Crystal record: LiYAuP2 (Pmmm)

LiYAuP2 was modelled from LiYAgP2 (P2/m; itself a randomly generated crystal) by replacing Ag by Au.

How was it computed?
Structure relaxed by PBEsol in the program ABINIT. Also run on that structure: LAK (VASP). Relaxed separately: the machine-learned potential PET-OMAD-S.

Computing times, on virtual CPUs of a shared server
Method | k-points | One run
PBEsol (ABINIT) | 10×10×7 | 3.7 min on 6 CPUs
LAK (VASP) | 10×10×7 | not given
PET-OMAD-S | n/a | under 1 s on 1 CPU
One run is the wall time to compute the 5-atom cell from scratch, at fixed geometry with those k-points, plus any analysis of its bands, orbitals and charges, which differs between methods.

A machine-learned potential finds that this structure, once disturbed, distorts and gains at least 9 meV per atom. The density of states is a broadened average over interpolated bands, and can be 20% or more from the value at the Fermi level itself. The formation energy's elemental references include orthorhombic P.

What does the calculation predict?
Method | Formation energy (eV/atom) | Volume per atom (Å³) | Bulk modulus (GPa) | Density of states at E_F (states/eV per atom)
PBEsol | −0.808 | 16.71 | n/a | 0.43
PET-OMAD-S | −0.855 | 16.64 | 94 | n/a
LAK | n/a | n/a | n/a | 0.36

It has no band gap in PBEsol.

What is known of its stability?
At 0 K, PET-OMAD-S finds it unstable, with imaginary vibration in a supercell of 40 atoms (down to 27i cm⁻¹).

Where are the atoms?
The crystal is orthorhombic (Pmmm). Its primitive cell in fractional coordinates:
a, b, c = 3.843, 3.836, 5.669 Å; α, β, γ = 90°, 90°, 90°
Li 0.5 0.5 0
P 0 0.5 0.2975
P 0 0.5 0.7025
Y 0.5 0 0.5
Au 0 0 0